Relaxed structures from a DFT study of CH3CCH adsorbed on Co/Si-terminated CoSi2(110)

They can include metastable forms and reference structures, such as a clean host or a free molecule. Learned potentials proposed many of the starting structures, and made any amorphous part.

A slab (C3Co30H4Si60), relaxed in rev-vdW-DF2 with the first 54 atoms held:
97
Lattice="11.3475 0 0 -3.7825 10.6985 0 0 0 25" pbc="T T F"
Co 0 0 6
Si 6.935 0.446 6
Si 9.456 1.337 6
Co 5.043 1.783 6
Si 0.63 2.229 6
Si 3.152 3.12 6
Co -1.261 3.566 6
Si 5.674 4.012 6
Si 8.195 4.904 6
Co 3.783 5.349 6
Si -0.63 5.795 6
Si 1.891 6.687 6
Co -2.522 7.132 6
Si 4.413 7.578 6
Si 6.935 8.47 6
Co 2.522 8.915 6
Si -1.891 9.361 6
Si 0.63 10.253 6
Si 1.261 0.446 7.891
Co 8.195 0.892 7.891
Si 3.783 1.337 7.891
Si 6.304 2.229 7.891
Co 1.891 2.675 7.891
Si 8.826 3.12 7.891
Si 0 4.012 7.891
Co 6.935 4.458 7.891
Si 2.522 4.904 7.891
Si 5.043 5.795 7.891
Co 0.63 6.241 7.891
Si 7.565 6.687 7.891
Si -1.261 7.578 7.891
Co 5.674 8.024 7.891
Si 1.261 8.47 7.891
Si 3.782 9.361 7.891
Co -0.63 9.807 7.891
Si 6.304 10.253 7.891
Co 0 0 9.783
Si 6.935 0.446 9.783
Si 9.456 1.337 9.783
Co 5.043 1.783 9.783
Si 0.63 2.229 9.783
Si 3.152 3.12 9.783
Co -1.261 3.566 9.783
Si 5.674 4.012 9.783
Si 8.195 4.904 9.783
Co 3.783 5.349 9.783
Si -0.63 5.795 9.783
Si 1.891 6.687 9.783
Co -2.522 7.132 9.783
Si 4.413 7.578 9.783
Si 6.935 8.47 9.783
Co 2.522 8.915 9.783
Si -1.891 9.361 9.783
Si 0.63 10.253 9.783
Co 8.206 0.899 11.631
Co 1.858 2.665 11.643
Co 6.948 4.455 11.626
Co 5.683 8.023 11.62
Si 1.253 0.427 11.693
Si 3.763 1.355 11.655
Si 6.305 2.225 11.674
Si 8.838 3.12 11.696
Si -0.022 4.021 11.695
Si 2.518 4.876 11.655
Si 5.047 5.794 11.674
Co 0.636 6.265 11.706
Si 7.566 6.686 11.69
Si -1.289 7.569 11.699
Si 1.32 8.486 11.732
Si 3.789 9.363 11.7
Co -0.608 9.79 11.702
Si 6.31 10.251 11.699
Si 6.932 0.477 13.538
Si 9.421 1.321 13.544
Co 5.027 1.773 13.505
Si 0.609 2.22 13.511
Si 3.163 3.12 13.53
Si 5.641 3.997 13.488
Si 8.145 4.877 13.545
Co 3.769 5.339 13.501
Si -0.705 5.783 13.485
Si 4.438 7.55 13.54
Si -1.959 9.326 13.481
Co 10.066 3.56 13.582
Si 1.886 6.669 13.597
Co 8.773 7.114 13.581
Si 6.869 8.449 13.557
Co 2.64 8.952 13.639
Si 0.612 10.257 13.594
Co 7.549 10.688 13.572
C 1.115 9.147 15.027
C 1.596 7.825 15.079
H 1.233 9.72 15.961
H 2.933 6.576 16.262
C 2.109 7.293 16.401
H 1.296 6.754 16.917
H 2.456 8.106 17.059

A slab (C3Co30H4Si60), relaxed in rev-vdW-DF2 with the first 54 atoms held:
97
Lattice="11.3475 0 0 -3.7825 10.6985 0 0 0 25" pbc="T T F"
Co 0 0 6
Si 6.935 0.446 6
Si 9.456 1.337 6
Co 5.043 1.783 6
Si 0.63 2.229 6
Si 3.152 3.12 6
Co -1.261 3.566 6
Si 5.674 4.012 6
Si 8.195 4.904 6
Co 3.783 5.349 6
Si -0.63 5.795 6
Si 1.891 6.687 6
Co -2.522 7.132 6
Si 4.413 7.578 6
Si 6.935 8.47 6
Co 2.522 8.915 6
Si -1.891 9.361 6
Si 0.63 10.253 6
Si 1.261 0.446 7.891
Co 8.195 0.892 7.891
Si 3.783 1.337 7.891
Si 6.304 2.229 7.891
Co 1.891 2.675 7.891
Si 8.826 3.12 7.891
Si 0 4.012 7.891
Co 6.935 4.458 7.891
Si 2.522 4.904 7.891
Si 5.043 5.795 7.891
Co 0.63 6.241 7.891
Si 7.565 6.687 7.891
Si -1.261 7.578 7.891
Co 5.674 8.024 7.891
Si 1.261 8.47 7.891
Si 3.782 9.361 7.891
Co -0.63 9.807 7.891
Si 6.304 10.253 7.891
Co 0 0 9.783
Si 6.935 0.446 9.783
Si 9.456 1.337 9.783
Co 5.043 1.783 9.783
Si 0.63 2.229 9.783
Si 3.152 3.12 9.783
Co -1.261 3.566 9.783
Si 5.674 4.012 9.783
Si 8.195 4.904 9.783
Co 3.783 5.349 9.783
Si -0.63 5.795 9.783
Si 1.891 6.687 9.783
Co -2.522 7.132 9.783
Si 4.413 7.578 9.783
Si 6.935 8.47 9.783
Co 2.522 8.915 9.783
Si -1.891 9.361 9.783
Si 0.63 10.253 9.783
Co 8.191 0.867 11.627
Co 1.916 2.653 11.641
Si 8.811 3.076 11.628
Si 0.039 3.986 11.631
Co 5.639 8.022 11.598
Co -0.608 9.824 11.604
Si 1.255 0.425 11.69
Si 3.822 1.34 11.715
Si 6.305 2.227 11.695
Co 6.96 4.487 11.738
Si 2.52 4.902 11.688
Si 5.019 5.799 11.7
Co 0.593 6.25 11.742
Si 7.565 6.726 11.71
Si -1.293 7.606 11.71
Si 1.271 8.489 11.702
Si 3.755 9.35 11.712
Si 6.318 10.244 11.689
Co 10.096 3.519 13.419
Si 6.985 0.474 13.54
Si 9.488 1.296 13.533
Si 0.607 2.172 13.511
Si 3.146 3.11 13.53
Si 5.629 3.987 13.506
Si 1.94 6.721 13.505
Si 6.773 8.468 13.534
Si -1.778 9.457 13.542
Co 5.067 1.768 13.591
Si 8.244 4.891 13.617
Co 3.763 5.343 13.572
Si -0.658 5.742 13.602
Co 8.735 7.349 13.617
Si 4.435 7.597 13.565
Co 2.522 8.938 13.588
Si 0.597 10.232 13.564
Co 7.587 10.626 13.582
C 8.475 6.007 15.147
C -1.528 6.482 15.103
H -1.091 7.077 15.912
H 6.503 6.173 16.028
C 7.561 6.181 16.327
H 7.768 7.125 16.856
H 7.712 5.352 17.04
